Relaxed structures: amorphous Si64Al19Li17 oxide

A learned potential made each cell by melting and quenching, and DFT then relaxed it at 0 K.

A cell of the glass, with its volume free (Al7Li7O62Si24), relaxed in r2SCAN+rVV10:
100
Lattice="10.91 0 0 0 10.91 0 0 0 10.91" pbc="T T T"
Li 7.555 4.488 0.097
O 1.034 5.028 0.175
O 9.422 5.433 0.155
O 3.708 10.338 0.161
O 6.596 6.512 0.391
O 3.82 7.705 0.392
O 7.574 10.399 0.423
O 1.514 9.01 0.488
O 3.528 5.156 0.739
Si 4.493 3.871 0.76
Si 10.645 4.776 1.046
O 10.054 9.617 0.984
O 10.4 3.172 1.116
Si 10.812 1.618 1.163
O 5.968 4.096 1.458
Si 3.367 6.573 1.474
Si 8.778 10.465 1.485
O 9.299 1.101 1.56
O 3.665 2.734 1.578
Si 6.153 6.883 1.932
O 2.046 7.015 2.223
O 6.468 8.435 2.177
Al 1.042 8.466 2.305
O 0.869 1.317 2.386
O 4.664 6.562 2.463
O 10.35 5.218 2.563
Li 9.035 2.653 2.773
O 8.273 10.097 2.965
O 1.708 9.834 3.136
Si 3.401 2.773 3.222
Al 6.153 4.167 3.189
O 6.873 5.953 3.181
O 10.573 7.778 3.164
Si 1.663 0.465 3.538
Si 6.999 9.255 3.48
O 2.095 3.629 3.616
O 3.111 1.214 3.669
O 7.636 3.529 3.808
Si 10.376 6.318 3.788
O 4.719 3.49 3.854
O 5.905 10.235 4.143
O 9.259 1.793 4.561
O 7.405 8.142 4.562
O 8.995 6.096 4.688
Si 7.448 6.554 4.71
O 0.617 5.811 4.797
O 0.785 0.673 4.902
Al 1.319 4.212 5.031
Si 7.918 2.597 5.121
O 6.588 1.674 5.201
Si 6.245 0.123 5.526
Si 10.555 1.587 5.587
O 0.193 3.104 5.828
Li 2.01 6.701 5.781
O 6.454 6.069 5.883
O 7.507 10.385 6.223
O 2.378 4.754 6.302
O 4.912 0.148 6.467
O 8.178 3.31 6.532
O 3.506 2.388 6.784
O 9.94 0.907 6.918
Li 9.863 4.179 6.906
O 3.707 7.28 6.896
O 9.645 8.816 7.083
Li 6.463 3.807 7.19
Al 5.17 6.311 7.154
Al 8.919 10.39 7.205
O 1.229 7.891 7.32
Si 3.238 3.912 7.363
O 4.695 4.633 7.45
Si 4.476 1.315 7.469
O 5.792 2.09 8.107
Si 2.653 7.554 8.099
Si 10.79 8.424 8.115
Li 8.48 2.026 8.341
O 2.314 3.587 8.705
O 10.573 4.799 8.696
O 5.705 6.901 8.706
O 3.735 0.728 8.826
O 8.291 10.813 8.821
O 2.37 6.27 8.993
O 0.253 9.722 8.99
O 8.025 5.875 9.098
O 2.985 8.812 9.087
O 10.317 7.29 9.217
Li 1.955 1.729 9.336
Al 1.379 4.923 9.377
O 5.784 9.988 9.399
Si 9.611 5.861 9.475
Si 6.046 2.544 9.696
Si 6.924 6.952 9.701
O 7.72 8.352 9.748
O 7.535 3.044 9.766
Si 7.371 9.929 9.795
Si 4.709 0.106 10.021
O 4.872 3.602 10.115
O 5.607 1.285 10.647
Al 0.275 10.073 10.645
O 0.501 0.94 10.725
Si 2.999 8.923 10.699

A cell of the glass, with its volume free (Al8Li6O63Si24), relaxed in r2SCAN+rVV10:
101
Lattice="10.8954 0 0 0 10.8954 0 0 0 10.8954" pbc="T T T"
Si 4.364 4.269 0.14
O 6.83 8.667 0.16
Si 6.52 2.203 0.403
O 5.033 2.865 0.536
O 8.88 10.387 0.502
Si 1.33 6.869 0.649
O 0.499 2.711 0.892
O 0.774 5.399 1.041
Si 1.452 3.941 1.06
Si 3.781 8.425 1.238
O 4.566 5.241 1.415
O 2.75 7.21 1.39
O 0.35 7.948 1.4
O 3.258 9.875 1.694
O 7.028 1.497 1.75
Si 6.703 8.304 1.769
O 7.409 6.853 1.932
Al 8.08 0.087 1.966
O 9.242 4.764 2.063
O 5.114 8.104 2.135
Li 9.943 2.822 2.23
O 3.146 1.547 2.323
O 0.993 0.069 2.366
O 2.312 3.974 2.432
O 6.713 4.263 2.375
Si 7.865 5.418 2.525
Si 2.584 0.074 2.65
O 7.278 9.546 2.594
O 9.392 0.84 2.81
Si 5.202 4.715 2.822
Si 0.246 8.007 3.045
Si 3.038 2.836 3.31
Si 10.632 0.018 3.439
O 4.573 3.366 3.472
O 10.278 9.316 3.497
O 10.648 6.632 3.647
Al 9.944 5.087 3.705
Li 6.676 2.586 3.809
O 1.738 8.212 3.751
O 5.392 5.798 3.964
O 10.566 3.547 4.08
O 8.195 5.57 4.147
O 2.99 10.775 4.191
Li 4.991 7.552 4.314
O 2.3 2.636 4.718
O 0.17 0.742 4.794
Al 0.534 2.436 5.083
O 6.407 1.355 5.232
Al 6.637 5.547 5.26
Si 2.07 7.859 5.294
O 6.818 3.843 5.47
O 3.377 6.925 5.463
O 6.712 7.32 5.51
Si 3.083 10.609 5.781
Si 6.174 0.067 6.134
O 0.827 7.28 6.138
O 9.245 8.218 6.068
O 2.425 9.193 6.115
O 4.671 10.434 6.062
O 7.171 9.732 6.255
Si 7.677 8.203 6.418
Al 6.29 2.652 6.592
Li 2.794 2.612 6.655
O 2.342 0.696 6.819
O 0.408 2.819 6.758
O 5.444 5.639 7.023
Si 10.59 8.081 6.99
Al 3.912 6.549 7.078
O 4.614 3.047 7.235
O 6.446 0.941 7.57
O 0.117 9.496 7.599
Si 5.015 4.408 8.047
O 3.222 5.165 7.994
O 10.169 6.89 8.046
O 7.571 7.558 7.977
Al 1.246 10.78 8.038
O 4.054 7.884 8.145
O 6.746 3.672 8.155
Si 10.892 2.759 8.306
O 9.265 2.989 8.57
O 5.117 10.027 8.826
O 0.435 1.264 8.879
Si 8.811 6.905 8.889
Si 6.387 0.081 8.973
O 0.728 3.997 9.029
Si 3.761 9.145 9.116
O 2.425 9.986 9.088
O 7.73 10.078 9.068
Si 8.033 3.838 9.182
Al 1.95 5.161 9.242
Li 5.892 7.811 9.261
O 8.358 5.432 9.367
O 5.039 4.805 9.668
O 1.602 6.732 9.952
O 9.068 7.974 10.085
O 6.262 1.043 10.208
Si 8.229 9.315 10.422
O 7.583 3.251 10.636
O 4.158 8.507 10.571
O 2.725 4.171 10.733
Li 0.27 1.128 10.878

A cell of the glass, with its volume free (Al7Li7O64Si25), relaxed in r2SCAN+rVV10:
103
Lattice="10.8633 0 0 0 10.8633 0 0 0 10.8633" pbc="T T T"
O 0.405 1.402 0.131
Si 1.993 1.731 0.184
O 9.239 10.377 0.405
O 6.238 1.436 0.483
Si 10.407 9.23 0.452
Al 7.447 0.084 0.61
O 2.875 0.386 0.568
Si 6.071 3.019 0.693
O 10.698 5.452 0.739
O 7.518 3.665 1.12
O 9.914 7.877 1.106
O 2.342 2.97 1.156
Al 3.917 6.842 1.178
Al 10.349 0.733 1.48
O 2.919 8.251 1.529
O 0.56 9.951 1.497
O 8.737 1.489 1.601
Si 9.821 6.403 1.717
O 5.584 6.76 1.676
Al 2.357 9.887 1.68
O 4.922 3.421 1.751
O 3.106 5.41 1.922
O 8.246 6.14 1.912
O 6.89 10.002 1.936
Si 3.373 3.817 2.061
Si 8.491 2.948 2.234
Si 6.82 6.519 2.625
O 9.875 3.726 2.66
O 0.126 1.099 3.046
Li 1.974 6.874 2.953
O 10.634 6.2 3.131
Si 6.817 9.441 3.396
O 2.329 10.438 3.395
O 3.113 3.162 3.536
O 7.615 2.902 3.606
O 7.059 7.824 3.568
O 6.539 5.341 3.728
Si 10.342 4.745 3.891
Si 0.845 0.012 3.969
O 5.344 9.678 4.057
O 3.351 7.256 4.218
O 10.699 9.6 4.266
O 8.033 10.052 4.279
Li 4.07 0.242 4.481
Si 7.487 4.272 4.47
O 8.948 4.911 4.73
O 0.753 4.458 4.821
Si 3.663 3.183 5.029
Al 4.348 8.57 4.961
Si 9.32 9.55 5.117
O 4.973 2.167 5.171
O 0.996 0.643 5.438
O 4.081 4.702 5.364
Si 3.752 6.292 5.509
O 9.058 7.977 5.532
Li 6.986 7.284 5.835
O 6.851 3.878 5.885
O 5.062 7.201 5.909
O 2.645 2.497 6.065
O 3.686 9.741 6.071
O 7.231 1.292 6.345
Si 6.162 2.46 6.263
Al 1.14 5.204 6.392
O 9.345 10.546 6.399
O 2.453 6.377 6.466
Si 1.619 1.392 6.664
O 10.442 5.826 6.772
Si 9.622 7.191 6.862
Si 8.143 0.311 7.301
O 8.109 6.759 7.479
O 0.524 2.165 7.617
O 10.522 8.243 7.63
Si 3.283 9.933 7.631
O 7.121 9.917 7.597
O 2.298 0.359 7.685
O 5.496 2.792 7.714
O 1.878 4.37 7.787
O 5.126 5.431 8.282
O 2.546 8.677 8.299
Li 2.807 5.949 8.528
O 5.515 8.102 8.538
O 4.596 10.444 8.514
O 8.723 1.064 8.58
O 7.545 4.331 8.574
Li 9.053 2.888 8.74
Si 1.237 3.21 8.664
Si 5.897 4.03 8.659
Si 6.017 9.63 8.745
Al 0.962 8.15 8.758
Si 7.971 5.907 8.864
Si 5.345 6.721 9.331
Li 10.297 0.307 9.395
O 1.096 6.491 9.442
O 0.016 3.922 9.503
O 2.307 2.406 9.573
O 9.382 6.038 9.555
O 6.855 6.452 9.896
O 0.267 9.248 9.91
Si 10.825 5.494 10
O 5.545 3.677 10.171
O 6.553 10.057 10.177
O 4.08 6.654 10.288
Li 4.764 0.332 10.554

A cell of the glass, with its volume free (Al7Li7O64Si25), relaxed in r2SCAN+rVV10:
103
Lattice="11.1939 0 0 0 11.1939 0 0 0 11.1939" pbc="T T T"
O 6.594 1.97 0.138
O 4.806 3.443 0.226
O 3.909 0.446 0.404
O 2.248 3.77 0.41
O 0.838 8.854 0.427
O 7.259 4.621 0.593
O 4.24 6.116 0.56
Al 10.755 9.972 0.58
Si 7.983 1.285 0.746
O 4.063 8.792 0.681
Si 7.8 9.286 0.754
O 7.62 10.904 0.778
Al 4.9 1.764 0.852
Al 3.652 4.549 1
O 9.344 8.948 1.082
O 1.094 6.478 1.39
Li 7.947 5.924 1.561
O 6.779 8.544 1.755
O 10.999 11.122 1.815
O 8.231 1.852 2.214
Al 5.101 8.688 2.269
O 5.012 1.831 2.545
O 4.004 4.595 2.72
Si 0.941 6.602 3.002
Li 9.524 8.343 3.001
O 4.869 10.202 2.979
O 4.83 7.214 3.152
O 8.599 6.547 3.256
Si 10.839 0.147 3.361
O 0.468 8.137 3.439
Al 4.97 0.526 3.647
O 10.508 1.725 3.641
Si 8.972 2.302 3.582
O 11.024 5.572 3.555
Si 3.933 5.942 3.623
O 8.936 3.906 3.664
O 2.359 6.336 3.718
Li 4.795 3.208 3.868
Si 9.462 5.419 4.027
Li 6.897 7.116 3.977
O 9.527 10.5 3.966
O 0.886 10.688 4.191
Si 1.046 9.133 4.638
O 8.14 1.441 4.713
O 2.627 8.908 4.857
O 4.976 1.465 5.069
O 4.56 5.449 5.055
Si 8.826 0.048 5.282
O 9.343 5.584 5.64
O 6.538 7.114 5.778
O 4.96 9.75 5.764
O 7.785 10.202 5.873
O 0.214 8.755 5.96
Si 3.633 8.96 6.125
Si 5.203 6.42 6.247
O 10.037 0.516 6.268
O 9.739 3.137 6.401
O 3.925 7.417 6.614
Si 4.892 1.53 6.691
Li 7.949 7.909 6.833
Al 6.31 10.181 6.78
O 7.458 4.247 6.924
Si 9.05 4.534 6.862
O 3.335 1.245 7.021
O 0.88 2.235 6.978
Si 10.486 1.872 7.058
O 5.157 3.052 7.132
O 5.907 0.54 7.418
Si 11.086 8.106 7.429
O 2.875 9.597 7.389
O 5.302 5.547 7.626
O 0.662 6.664 7.62
Si 6.114 4.147 7.792
O 9.546 8.029 7.776
Si 2.082 1.667 7.912
Li 2.543 6.595 7.91
O 6.567 8.948 8
O 9.556 5.068 8.27
O 1.416 0.317 8.51
O 10.027 1.673 8.581
O 0.634 9.037 8.572
Si 1.902 9.997 8.604
Al 11.025 5.71 8.894
O 2.55 2.6 9.149
O 6.407 3.82 9.34
O 0.898 4.514 9.463
Si 6.148 8.834 9.52
Li 9.371 8.126 9.621
O 5.021 7.654 9.745
O 2.795 9.869 9.942
Si 10.374 1.261 10.101
O 5.432 10.171 10.113
Si 1.519 3.284 10.258
O 10.88 6.843 10.273
O 2.378 7.181 10.315
O 10.42 10.867 10.335
O 7.516 8.658 10.43
O 0.453 2.109 10.626
O 9.093 1.806 10.946
Si 6.399 3.666 10.934
Si 3.895 7.372 10.882
Si 4.011 10.238 10.89
Si 0.936 7.336 11.178

A cell of the glass, with its volume free (Al8Li6O65Si25), relaxed in r2SCAN+rVV10:
104
Lattice="11.2415 0 0 0 11.2415 0 0 0 11.2415" pbc="T T T"
Si 9.226 1.436 0.016
O 8.067 4.97 0.044
Si 3.079 10.316 0.116
Al 0.657 0.577 0.413
O 3.12 8.712 0.393
O 10.802 8.547 0.458
O 10.53 2.182 0.694
Al 4.7 7.947 0.809
O 1.871 1.745 0.95
O 4.24 6.307 1.038
Li 1.415 8.129 1.037
Si 0.643 5.304 1.142
O 6.186 10.767 1.137
O 10.339 5.85 1.185
O 8.35 1.01 1.299
Si 8.871 5.193 1.438
O 3.281 10.935 1.652
O 0.026 10.916 1.753
O 1.68 6.34 1.893
Al 10.257 9.512 1.851
O 8.543 9.755 2.01
Si 7.529 10.967 1.979
Si 2.878 1.24 2.088
O 9.125 3.691 2.131
O 0.569 4 2.096
Si 10.604 2.944 2.2
O 4.294 2.028 2.324
Si 3.267 5.983 2.262
O 5.184 8.461 2.429
O 7.96 5.966 2.466
O 3.418 4.414 2.557
Li 7.531 2.416 2.672
O 6.093 3.79 3.121
Si 4.499 3.386 3.182
O 10.847 8.778 3.314
Li 3.943 9.965 3.316
O 7.044 0.431 3.365
Li 1.128 10.503 3.443
O 2.164 1.09 3.517
O 10.757 2.127 3.534
Al 6.943 5.234 3.632
O 3.619 6.822 3.62
Si 5.043 7.657 3.824
O 2.409 9.309 4.236
O 6.085 6.532 4.318
Al 0.901 1.717 4.535
O 4.1 3.295 4.734
O 9.281 7.235 4.779
Si 10.598 8.21 4.771
O 5.155 8.88 4.903
Si 7.063 0.611 4.992
O 8.211 4.696 4.97
O 8.109 1.909 5.09
O 0.746 7.407 5.243
O 0.495 0.258 5.362
O 1.524 3.025 5.512
Si 2.076 8.434 5.496
O 5.658 1.035 5.629
O 7.479 10.446 5.675
Li 0.877 5.339 5.836
Si 8.785 6.09 5.771
O 10.365 9.358 5.916
Si 8.044 3.261 5.986
Si 3.032 3.416 5.956
Al 6.288 9.3 6.103
O 2.803 5.018 6.302
O 3.19 7.567 6.284
O 10.134 5.631 6.542
Si 0.267 10.404 6.471
O 6.617 3.48 6.622
O 7.626 6.46 6.784
O 1.547 9.403 6.769
Al 5.444 2.19 6.958
O 9.358 3.275 6.96
O 3.781 2.668 7.155
Si 3.421 6.24 7.178
O 5.001 6.078 7.422
O 6.233 8.433 7.57
Si 10.081 4.511 7.764
Si 6.382 6.837 7.785
O 11.2 11.075 7.914
O 8.702 0.336 8.268
O 0.351 4.51 8.26
O 6.205 1.481 8.352
O 2.531 6.401 8.517
Li 1.708 8.334 8.504
O 9.069 4.95 8.917
Si 9.987 10.872 8.935
Si 7.427 0.902 9.129
O 6.807 6.27 9.238
Al 1.107 5.725 9.311
O 9.856 9.33 9.302
O 0.278 7.309 9.447
Si 8.198 5.851 9.933
O 7.03 10.817 9.966
O 8.188 1.985 10.159
Si 10.321 8.077 10.232
O 8.987 7.187 10.321
O 10.264 0.399 10.421
O 4.387 10.752 10.483
O 1.683 10.742 10.69
O 1.149 5.075 10.901
O 5.835 8.59 10.912
Si 5.87 10.187 10.885

A cell of the glass, with its volume free (Al7Li7O64Si25), relaxed in r2SCAN+rVV10:
103
Lattice="11.4358 0 0 0 11.4358 0 0 0 11.4358" pbc="T T T"
O 1.905 10.787 0.029
Si 7.07 2.917 0.176
O 2.188 8.053 0.318
Si 7.4 7.589 0.503
O 8.119 10.792 0.498
O 11.223 6.901 0.608
Al 10.459 8.425 0.59
O 10.922 0.509 0.718
Si 1.359 6.625 0.654
O 5.404 0.065 0.986
O 3.143 3.606 1.109
O 8.677 8.45 1.269
O 6.731 6.788 1.701
O 11.362 9.47 1.69
O 7.031 2.565 1.766
Si 8.197 9.989 1.87
Si 10.877 10.984 2.046
O 1.836 6.486 2.209
Li 1.794 9.042 2.186
O 6.743 9.762 2.519
Si 5.505 10.906 2.466
O 5.794 4.642 2.574
Si 3.183 3.213 2.663
O 9.378 10.697 2.694
Si 5.857 6.19 2.919
O 4.046 10.272 2.859
O 1.92 2.252 2.951
Si 6.111 3.11 2.991
O 4.332 6.769 3.034
O 4.591 2.528 3.057
O 0.326 0.18 3.219
Si 2.869 6.114 3.384
O 5.947 0.516 3.582
O 3.005 4.531 3.59
Si 1.3 1.2 3.997
O 2.247 9.202 4.218
O 7.011 3.189 4.345
O 6.623 6.422 4.32
Si 3.348 10.409 4.345
O 2.525 0.341 4.584
O 2.217 6.666 4.762
O 9.299 2.151 5.136
O 0.477 1.957 5.169
Al 5.74 0.195 5.27
Si 1.773 8.141 5.391
Si 8.129 3.201 5.494
O 0.158 8.219 5.455
O 4.478 10.379 5.483
O 6.48 8.593 5.741
O 9.093 8.919 5.705
O 7.323 11.046 5.728
O 8.859 4.622 5.842
Si 6.256 6.988 5.794
Si 10.566 1.62 6.012
O 5.233 1.665 6.055
Si 7.693 9.57 6.171
O 4.868 6.591 6.419
O 10.527 0.071 6.496
Si 10.375 8.307 6.497
Li 3.111 6.43 6.564
O 2.546 8.249 6.745
O 7.351 6.49 6.912
O 7.442 2.847 6.954
Si 8.761 5.715 7.045
O 9.971 6.777 6.964
Li 4.336 8.778 7.026
Si 6.023 2.097 7.351
O 10.446 2.251 7.56
O 7.756 9.645 7.839
O 10.644 9.1 7.871
O 6.469 0.727 8.085
Al 10.402 0.556 8.188
Li 5.547 6.577 8.238
Li 8.988 3.161 8.301
O 5.226 3.002 8.405
O 8.703 5.033 8.525
Si 7.453 11.039 8.612
O 5.388 8.343 8.699
O 8.889 0.203 9.029
Li 9.105 8.414 9.162
Al 0.048 9.637 9.302
O 0.11 0.057 9.438
O 1.663 9.103 9.44
O 5.952 5.228 9.548
Si 5.021 3.89 9.749
O 3.425 4.051 9.944
O 6.452 10.536 9.882
Al 7.704 5.32 9.961
Si 5.455 9.12 10.048
O 10.296 9.111 10.465
O 4.04 9.606 10.61
O 8.104 6.868 10.686
O 7.522 1.569 10.841
Si 2.447 9.406 10.796
O 1.457 2.405 10.893
Li 9.315 0.503 11.021
Al 0.879 0.716 11.009
O 5.544 3.164 11.096
Si 2.336 3.757 11.147
O 8.027 4.104 11.14
Al 6.699 0.134 11.341
O 1.62 5.243 11.27
O 6.247 8.529 11.342
